Relaxed structures from a DFT study of the gas-phase reaction Al(CH3)3 + Si(NH2)(OSiH3)3 → Al(CH3)2(NH2) + Si(CH3)(OSiH3)3; second reactant: a molecular model of an amino group on oxide, surface modeled: silicon oxynitride

They can include metastable forms and fragments. Learned potentials proposed many of the starting structures.

The products' complex (1 Al, 3 C, 20 H, 1 N, 3 O and 4 Si atoms, singlet), relaxed in ωB97X-D3(BJ):
32
pbc="F F F"
Al -1.246 -1.368 0.894
C -1.186 -3.067 -0.073
H -1.529 -3.902 0.563
H -1.834 -3.069 -0.966
H -0.165 -3.32 -0.41
C -2.886 -0.346 1.197
H -3.622 -0.905 1.801
H -3.393 -0.084 0.252
H -2.685 0.602 1.726
C -0.977 -0.268 -2.407
H -1.995 -0.138 -2.008
H -0.787 -1.344 -2.535
H -0.937 0.211 -3.397
N -0.058 -1.323 2.395
H -0.43 -1.009 3.284
H 0.46 -2.177 2.572
Si 0.274 0.493 -1.294
O 0.057 -0.183 0.224
Si 1.148 0.094 1.594
H 1.855 1.174 0.769
H 2.316 -0.816 1.755
H 0.769 0.985 2.727
O 0.048 2.094 -1.19
Si 0.101 3.31 -0.085
H -0.423 2.834 1.22
H 1.482 3.821 0.075
H -0.771 4.399 -0.592
O 1.769 0.138 -1.807
Si 3.311 0.679 -1.599
H 4.037 0.414 -2.867
H 3.325 2.135 -1.321
H 3.97 -0.063 -0.498

The reactants' complex (1 Al, 3 C, 20 H, 1 N, 3 O and 4 Si atoms, singlet), relaxed in ωB97X-D3(BJ):
32
pbc="F F F"
Al -1.217 -1.52 0.74
C -1.236 -2.585 -0.926
H -0.699 -2.113 -1.767
H -2.267 -2.766 -1.279
H -0.784 -3.582 -0.772
C -1.369 -2.533 2.433
H -1.163 -1.913 3.325
H -2.391 -2.931 2.567
H -0.692 -3.405 2.476
C -2.131 0.24 0.778
H -1.955 0.759 1.737
H -1.896 0.954 -0.028
H -3.222 0.074 0.719
N 0.802 -1.016 0.825
H 1.281 -1.836 0.461
H 1.028 -0.953 1.815
Si 1.253 0.453 -0.032
O 2.858 0.414 -0.264
Si 3.839 0.939 -1.482
H 3.887 -0.078 -2.561
H 3.319 2.218 -2.031
H 5.194 1.143 -0.919
O 0.538 0.462 -1.469
Si -0.598 1.007 -2.529
H -1.027 2.369 -2.129
H -1.756 0.091 -2.561
H 0.046 1.063 -3.864
O 0.857 1.676 0.923
Si 0.041 3.037 1.353
H -0.955 3.394 0.318
H 1.033 4.134 1.485
H -0.62 2.807 2.658
